Relaxed structures: Pnma Ir2Si(001) on C2/m NbAs2(001)

3 cells of Ir2Si(001) on 4 of NbAs2(001), with [1-10] along [010]; the film is strained by +4.9% and −3.2% in the plane and −0.7% along its normal. The learned potential PET-MAD placed the film on the substrate, for up to three pairs of terminations. DFT then relaxed up to 6 Å on each side of the interface, with the rest of the substrate held and the rest of the film rigid, and the same atoms of each slab alone.

The interface (32 As, 48 Ir, 16 Nb and 24 Si atoms), relaxed in r2SCAN+rVV10:
120
Lattice="-6.809 0 0 0 -9.3619 0 0 0 40.96" pbc="T T F"
As -5.106 -8.638 6.765
As -1.701 -8.638 6.765
As -6.808 -3.957 6.765
As -3.403 -3.957 6.765
As -6.808 -6.936 7.222
As -3.403 -6.936 7.222
As -5.106 -2.255 7.222
As -1.701 -2.255 7.222
Nb -5.108 -7.724 9.246
Nb -1.703 -7.724 9.246
Nb -3.406 -3.043 9.246
Nb -0.001 -3.043 9.246
As -5.105 -5.052 9.758
As -1.7 -5.052 9.758
As -6.807 -0.371 9.758
As -3.402 -0.371 9.758
As -3.407 -7.227 11.317
As -0.003 -7.227 11.317
As -5.11 -2.546 11.317
As -1.705 -2.546 11.317
Nb -5.107 -9.247 11.875
Nb -1.702 -9.247 11.875
Nb -3.405 -4.566 11.875
Nb 0 -4.566 11.875
As -5.107 -5.399 13.748
As -1.702 -5.399 13.748
As -3.405 -0.718 13.748
As 0 -0.718 13.748
As -5.121 -7.82 14.132
As -1.706 -7.817 14.144
As -3.421 -3.127 14.121
As -0.007 -3.135 14.122
Nb -6.805 -8.674 16.032
Nb -3.418 -8.639 16.021
Nb -5.113 -3.976 15.99
Nb -1.734 -3.957 15.992
As -3.47 -5.958 16.647
As -5.107 -1.293 16.641
As -6.783 -5.96 16.662
As -1.649 -1.268 16.697
As -0.014 -3.29 17.881
As -5.163 -8.045 18
As -1.707 -7.941 17.963
As -3.443 -3.351 18.03
Nb -1.732 -5.347 18.622
Nb -3.423 -0.702 18.709
Nb -5.111 -5.375 18.903
Nb -6.637 -0.839 18.925
Ir -1.406 -8.517 20.285
Ir -6.642 -3.385 20.33
Si -5.822 -7.646 20.494
Ir -3.377 -6.47 20.497
Si -4.654 -2.071 20.635
Ir -2.184 -1.734 20.76
Ir -0.648 -5.996 20.948
Si -2.225 -4.094 20.924
Ir -4.071 -9.053 21.227
Ir -4.351 -4.242 21.926
Ir -6.56 -1.033 21.892
Ir -2.108 -7.494 22.605
Si -4.285 -6.471 22.819
Si -6.608 -3.403 22.755
Si -2.066 -0.443 22.793
Ir -6.16 -7.861 22.91
Ir -4.122 -1.722 23.069
Ir -1.745 -4.825 23.169
Ir -5.95 -5.321 24.141
Ir -1.445 -2.252 24.144
Ir -3.855 -8.582 24.27
Si -5.875 -0.531 24.289
Si -3.497 -3.649 24.36
Si -0.992 -6.699 24.546
Ir -1.197 -9.063 25.085
Ir -3.457 -5.976 25.119
Ir -5.708 -2.806 25.098
Ir -5.733 -7.527 25.885
Ir -1.194 -4.406 25.885
Ir -3.463 -1.286 25.885
Si -3.5 -8.319 26.606
Si -5.77 -5.198 26.606
Si -1.231 -2.078 26.606
Ir -1.475 -6.948 26.864
Ir -3.744 -3.827 26.864
Ir -6.014 -0.707 26.864
Ir -4.084 -6.388 27.945
Ir -6.354 -3.267 27.945
Ir -1.815 -0.146 27.945
Si -6.595 -8.132 28.198
Si -2.055 -5.012 28.198
Si -4.325 -1.891 28.198
Ir -4.364 -8.927 28.922
Ir -6.633 -5.806 28.922
Ir -2.094 -2.686 28.922
Ir -2.075 -7.35 29.643
Ir -4.345 -4.23 29.643
Ir -6.615 -1.109 29.643
Si -4.32 -6.555 30.378
Si -6.589 -3.434 30.378
Si -2.05 -0.314 30.378
Ir -6.352 -7.942 30.668
Ir -1.813 -4.822 30.668
Ir -4.082 -1.701 30.668
Ir -3.724 -8.485 31.654
Ir -5.994 -5.364 31.654
Ir -1.455 -2.243 31.654
Si -1.22 -6.753 31.939
Si -3.49 -3.633 31.939
Si -5.759 -0.512 31.939
Ir -1.225 -9.089 32.72
Ir -3.494 -5.969 32.72
Ir -5.764 -2.848 32.72
Ir -5.642 -7.449 33.505
Ir -1.103 -4.329 33.505
Ir -3.373 -1.208 33.505
Si -3.353 -8.196 34.049
Si -5.622 -5.076 34.049
Si -1.083 -1.955 34.049
Ir -1.354 -6.834 34.246
Ir -3.623 -3.714 34.246
Ir -5.893 -0.593 34.246

The strained slab of Pnma Ir2Si(001) alone (48 Ir and 24 Si atoms), relaxed in r2SCAN+rVV10:
72
Lattice="-6.809 0 0 0 -9.3619 0 0 0 26.88" pbc="T T F"
Ir -4.206 -6.485 6.564
Ir -6.476 -3.365 6.564
Ir -1.937 -0.244 6.564
Si -6.734 -8.259 6.736
Si -2.195 -5.139 6.736
Si -4.465 -2.018 6.736
Ir -4.506 -9.038 7.295
Ir -6.776 -5.918 7.295
Ir -2.237 -2.797 7.295
Ir -2.135 -7.403 8.122
Ir -4.404 -4.283 8.122
Ir -6.674 -1.162 8.122
Si -4.383 -6.61 8.875
Si -6.653 -3.489 8.875
Si -2.114 -0.368 8.875
Ir -6.407 -7.985 9.147
Ir -1.867 -4.864 9.147
Ir -4.137 -1.744 9.147
Ir -3.784 -8.537 10.179
Ir -6.054 -5.416 10.179
Ir -1.514 -2.296 10.179
Si -1.269 -6.794 10.449
Si -3.538 -3.674 10.449
Si -5.808 -0.553 10.449
Ir -1.249 -9.124 11.17
Ir -3.519 -6.003 11.17
Ir -5.788 -2.882 11.17
Ir -5.774 -7.558 11.923
Ir -1.235 -4.437 11.923
Ir -3.504 -1.317 11.923
Si -3.541 -8.35 12.644
Si -5.811 -5.229 12.644
Si -1.271 -2.108 12.644
Ir -1.515 -6.979 12.902
Ir -3.785 -3.858 12.902
Ir -6.055 -0.737 12.902
Ir -4.125 -6.418 13.982
Ir -6.395 -3.298 13.982
Ir -1.855 -0.177 13.982
Si -6.635 -8.163 14.235
Si -2.096 -5.043 14.235
Si -4.366 -1.922 14.235
Ir -4.405 -8.958 14.96
Ir -6.674 -5.837 14.96
Ir -2.135 -2.716 14.96
Ir -2.116 -7.381 15.681
Ir -4.386 -4.26 15.681
Ir -6.656 -1.14 15.681
Si -4.361 -6.586 16.416
Si -6.63 -3.465 16.416
Si -2.091 -0.344 16.416
Ir -6.393 -7.973 16.705
Ir -1.854 -4.852 16.705
Ir -4.123 -1.732 16.705
Ir -3.765 -8.515 17.692
Ir -6.035 -5.395 17.692
Ir -1.495 -2.274 17.692
Si -1.261 -6.784 17.977
Si -3.53 -3.663 17.977
Si -5.8 -0.543 17.977
Ir -1.265 -9.12 18.758
Ir -3.535 -5.999 18.758
Ir -5.805 -2.879 18.758
Ir -5.683 -7.48 19.542
Ir -1.144 -4.359 19.542
Ir -3.414 -1.239 19.542
Si -3.393 -8.227 20.086
Si -5.663 -5.106 20.086
Si -1.124 -1.986 20.086
Ir -1.395 -6.865 20.284
Ir -3.664 -3.744 20.284
Ir -5.934 -0.624 20.284

The interface (32 As, 48 Ir, 16 Nb and 24 Si atoms), relaxed in r2SCAN+rVV10:
120
Lattice="-6.809 0 0 0 -9.3619 0 0 0 40.96" pbc="T T F"
As -3.404 -6.224 6.565
As 0.001 -6.224 6.565
As -5.106 -1.543 6.565
As -1.702 -1.543 6.565
Nb -5.106 -7.722 7.956
Nb -1.701 -7.722 7.956
Nb -6.808 -3.041 7.956
Nb -3.403 -3.041 7.956
As -5.103 -5.067 8.51
As -1.699 -5.067 8.51
As -6.806 -0.386 8.51
As -3.401 -0.386 8.51
As -3.404 -7.231 10.054
As 0 -7.231 10.054
As -5.107 -2.551 10.054
As -1.702 -2.551 10.054
Nb -5.106 -9.242 10.647
Nb -1.701 -9.242 10.647
Nb -6.808 -4.561 10.647
Nb -3.403 -4.561 10.647
As -5.107 -5.399 12.511
As -1.702 -5.399 12.511
As -3.405 -0.718 12.511
As 0 -0.718 12.511
As -5.107 -7.811 12.899
As -1.702 -7.811 12.899
As -3.405 -3.13 12.899
As 0 -3.13 12.899
Nb -6.804 -8.664 14.741
Nb -3.413 -8.651 14.77
Nb -5.102 -3.961 14.812
Nb -1.716 -3.977 14.792
As -3.412 -5.978 15.402
As -0.018 -5.965 15.431
As -5.062 -1.294 15.361
As -1.727 -1.293 15.406
As -1.668 -8.011 16.699
As -5.165 -8.065 16.824
As -3.379 -3.392 16.914
As -0.047 -3.395 16.851
Nb -6.789 -0.747 17.326
Nb -5.083 -5.397 17.441
Nb -1.75 -5.408 17.497
Nb -3.429 -0.591 17.499
As -3.422 -7.293 18.836
As -5.089 -2.054 19.177
As -6.747 -5.831 19.29
As -1.461 -0.187 19.252
Ir -5.517 -4.136 20.446
Ir -1.046 -7.495 20.522
Ir -3.224 -1.101 20.535
Si -3.653 -5.394 20.826
Si -5.888 -8.653 20.982
Si -1.321 -2.442 20.962
Ir -1.429 -4.772 21.113
Ir -3.736 -7.779 21.208
Ir -5.862 -1.627 21.47
Ir -5.81 -6.349 22.25
Ir -3.493 -3.243 22.233
Ir -1.212 -0.185 22.346
Si -1.234 -7.165 22.94
Si -5.752 -4.058 22.937
Si -3.487 -0.9 22.969
Ir -3.193 -5.802 23.188
Ir -5.477 -8.907 23.299
Ir -0.916 -2.718 23.293
Ir -2.873 -8.356 24.315
Ir -0.615 -5.268 24.33
Ir -5.124 -2.141 24.311
Si -4.885 -6.963 24.553
Si -2.637 -3.89 24.557
Si -0.343 -0.778 24.601
Ir -0.336 -7.789 25.296
Ir -4.873 -4.676 25.274
Ir -2.608 -1.552 25.295
Ir -4.861 -9.35 26.045
Ir -2.591 -6.23 26.045
Ir -0.321 -3.109 26.045
Si -2.628 -8.559 26.765
Si -0.358 -5.438 26.765
Si -4.897 -2.317 26.765
Ir -5.141 -6.809 27.023
Ir -2.872 -3.688 27.023
Ir -0.602 -0.568 27.023
Ir -0.942 -7.369 28.104
Ir -5.481 -4.249 28.104
Ir -3.212 -1.128 28.104
Si -5.722 -8.745 28.357
Si -3.452 -5.624 28.357
Si -1.183 -2.504 28.357
Ir -3.491 -7.95 29.081
Ir -1.222 -4.83 29.081
Ir -5.761 -1.709 29.081
Ir -5.742 -6.406 29.803
Ir -3.473 -3.286 29.803
Ir -1.203 -0.165 29.803
Si -1.177 -7.202 30.537
Si -5.717 -4.081 30.537
Si -3.447 -0.961 30.537
Ir -5.48 -8.935 30.827
Ir -3.21 -5.814 30.827
Ir -0.94 -2.694 30.827
Ir -2.852 -8.393 31.814
Ir -0.582 -5.272 31.814
Ir -5.121 -2.152 31.814
Si -4.887 -7.003 32.098
Si -2.617 -3.883 32.098
Si -0.347 -0.762 32.098
Ir -0.352 -7.788 32.88
Ir -4.891 -4.668 32.88
Ir -2.622 -1.547 32.88
Ir -2.5 -6.307 33.664
Ir -0.231 -3.187 33.664
Ir -4.77 -0.066 33.664
Si -2.48 -8.681 34.208
Si -0.21 -5.561 34.208
Si -4.75 -2.44 34.208
Ir -5.021 -6.923 34.405
Ir -2.751 -3.802 34.405
Ir -0.481 -0.681 34.405

The interface (32 As, 48 Ir, 16 Nb and 24 Si atoms), relaxed in r2SCAN+rVV10:
120
Lattice="-6.809 0 0 0 -9.3619 0 0 0 40.32" pbc="T T F"
As -5.117 -8.19 6.588
As -1.712 -8.19 6.588
As -3.414 -3.509 6.588
As -0.01 -3.509 6.588
Nb -3.405 -6.08 6.927
Nb 0 -6.08 6.927
Nb -5.107 -1.399 6.927
Nb -1.703 -1.399 6.927
As -5.107 -6.347 8.809
As -1.703 -6.347 8.809
As -3.405 -1.666 8.809
As -0.001 -1.666 8.809
Nb -3.405 -8.437 8.97
Nb -0.001 -8.437 8.97
Nb -5.108 -3.756 8.97
Nb -1.703 -3.756 8.97
As -5.108 -9.214 10.903
As -1.703 -9.214 10.903
As -3.406 -4.533 10.903
As -0.001 -4.533 10.903
As -3.405 -6.978 11.307
As 0 -6.978 11.307
As -5.107 -2.297 11.307
As -1.702 -2.297 11.307
Nb -5.107 -7.811 13.18
Nb -1.702 -7.811 13.18
Nb -3.405 -3.13 13.18
Nb 0 -3.13 13.18
As -5.156 -5.133 13.761
As -1.682 -5.14 13.752
As -3.404 -0.459 13.813
As -6.782 -0.446 13.804
As -3.374 -7.238 15.248
As -1.711 -2.552 15.205
As -5.128 -2.533 15.194
As -6.806 -7.218 15.272
Nb -3.432 -4.578 15.729
Nb -1.669 -9.297 15.879
Nb -5.041 -9.184 15.92
Nb -0.084 -4.542 15.932
As -6.662 -0.949 17.487
As -5.111 -5.257 17.613
As -1.849 -5.43 17.654
As -3.402 -0.874 17.653
As -3.281 -3.324 17.968
As -4.585 -7.406 18.437
As -0.008 -3.173 18.437
As -1.523 -8.579 18.462
Ir -2.452 -6.802 19.667
Ir -4.922 -3.941 19.778
Ir -0.373 -0.728 19.944
Ir -3.153 -0.355 19.994
Si -5.322 -8.906 20.402
Si -0.521 -5.682 20.398
Si -2.971 -2.654 20.372
Ir -5.144 -6.522 20.72
Ir -0.648 -3.33 20.782
Ir -2.82 -4.817 21.606
Ir -5.077 -1.738 21.562
Ir -0.538 -7.866 21.661
Si -2.835 -7.203 22.198
Si -5.047 -4.037 22.325
Si -0.557 -0.881 22.361
Ir -4.803 -8.504 22.659
Ir -0.266 -5.345 22.701
Ir -2.504 -2.284 22.66
Ir -2.185 -9.035 23.678
Ir -4.416 -5.941 23.664
Ir -6.699 -2.791 23.678
Si -4.203 -1.081 23.914
Si -6.459 -7.311 23.954
Si -1.946 -4.183 23.963
Ir -1.905 -6.525 24.66
Ir -4.187 -3.392 24.661
Ir -6.449 -0.275 24.664
Ir -4.16 -8.074 25.415
Ir -6.43 -4.954 25.415
Ir -1.891 -1.833 25.415
Si -1.927 -8.866 26.135
Si -4.197 -5.745 26.135
Si -6.467 -2.625 26.135
Ir -6.711 -7.495 26.393
Ir -2.171 -4.375 26.393
Ir -4.441 -1.254 26.393
Ir -2.511 -6.935 27.474
Ir -4.781 -3.814 27.474
Ir -0.241 -0.694 27.474
Si -5.022 -8.68 27.727
Si -0.482 -5.559 27.727
Si -2.752 -2.438 27.727
Ir -5.06 -6.354 28.451
Ir -0.521 -3.233 28.451
Ir -2.791 -0.112 28.451
Ir -0.502 -7.898 29.173
Ir -2.772 -4.777 29.173
Ir -5.042 -1.656 29.173
Si -2.747 -7.102 29.907
Si -5.016 -3.982 29.907
Si -0.477 -0.861 29.907
Ir -4.779 -8.49 30.197
Ir -0.24 -5.369 30.197
Ir -2.509 -2.248 30.197
Ir -2.151 -9.032 31.183
Ir -4.421 -5.911 31.183
Ir -6.691 -2.791 31.183
Si -6.456 -7.301 31.468
Si -1.917 -4.18 31.468
Si -4.186 -1.059 31.468
Ir -1.921 -6.516 32.25
Ir -4.191 -3.395 32.25
Ir -6.461 -0.275 32.25
Ir -4.069 -7.997 33.034
Ir -6.339 -4.876 33.034
Ir -1.8 -1.756 33.034
Si -1.78 -8.744 33.578
Si -4.049 -5.623 33.578
Si -6.319 -2.502 33.578
Ir -6.59 -7.382 33.775
Ir -2.05 -4.261 33.775
Ir -4.32 -1.14 33.775
